Relaxed structures from a DFT study of gaseous Hf(OMe)3; name: trimethoxohafnium

They can include metastable forms and fragments. An ion may have rearranged or come apart. Learned potentials proposed many of the starting structures.

The neutral form of Hf(OMe)3 (3 C, 9 H, 1 Hf and 3 O atoms, doublet), relaxed in ωB97X-D3(BJ):
16
pbc="F F F"
Hf -0.001 0.003 0
C -3.077 -1.059 0.683
O -1.786 -0.615 0.394
H -3.767 -0.821 -0.146
H -3.462 -0.58 1.601
H -3.087 -2.153 0.835
C 1.451 -0.853 -2.866
O 0.845 -0.49 -1.662
H 0.7 -1.217 -3.59
H 2.19 -1.657 -2.703
H 1.975 0.009 -3.316
C 1.625 1.913 2.182
O 0.941 1.109 1.27
H 0.935 2.619 2.678
H 2.413 2.499 1.675
H 2.104 1.295 2.962

The cation of Hf(OMe)3 (3 C, 9 H, 1 Hf and 3 O atoms, charge +1, singlet), relaxed in ωB97X-D3(BJ):
16
pbc="F F F"
Hf 0.375 -0.822 0.421
C -2.906 -0.918 0.58
O -1.486 -0.999 0.568
H -3.279 -0.84 -0.451
H -3.22 -0.036 1.157
H -3.312 -1.826 1.049
C 1.322 -0.674 -2.722
O 0.985 -0.851 -1.352
H 0.406 -0.673 -3.33
H 1.972 -1.502 -3.04
H 1.855 0.279 -2.85
C 1.475 1.83 2.02
O 1.062 0.608 1.42
H 0.595 2.371 2.397
H 2.002 2.446 1.277
H 2.153 1.606 2.857

The anion of Hf(OMe)3 (3 C, 9 H, 1 Hf and 3 O atoms, charge -1, singlet), relaxed in ωB97X-D3(BJ):
16
pbc="F F F"
Hf -0.008 0.005 -0.005
C -3.093 -1.056 0.68
O -1.819 -0.627 0.372
H -3.827 -0.732 -0.085
H -3.435 -0.654 1.656
H -3.144 -2.162 0.743
C 1.472 -0.863 -2.862
O 0.864 -0.495 -1.681
H 0.748 -1.315 -3.571
H 2.275 -1.609 -2.69
H 1.931 0.008 -3.372
C 1.623 1.918 2.183
O 0.922 1.123 1.301
H 0.95 2.609 2.731
H 2.379 2.54 1.661
H 2.16 1.309 2.939
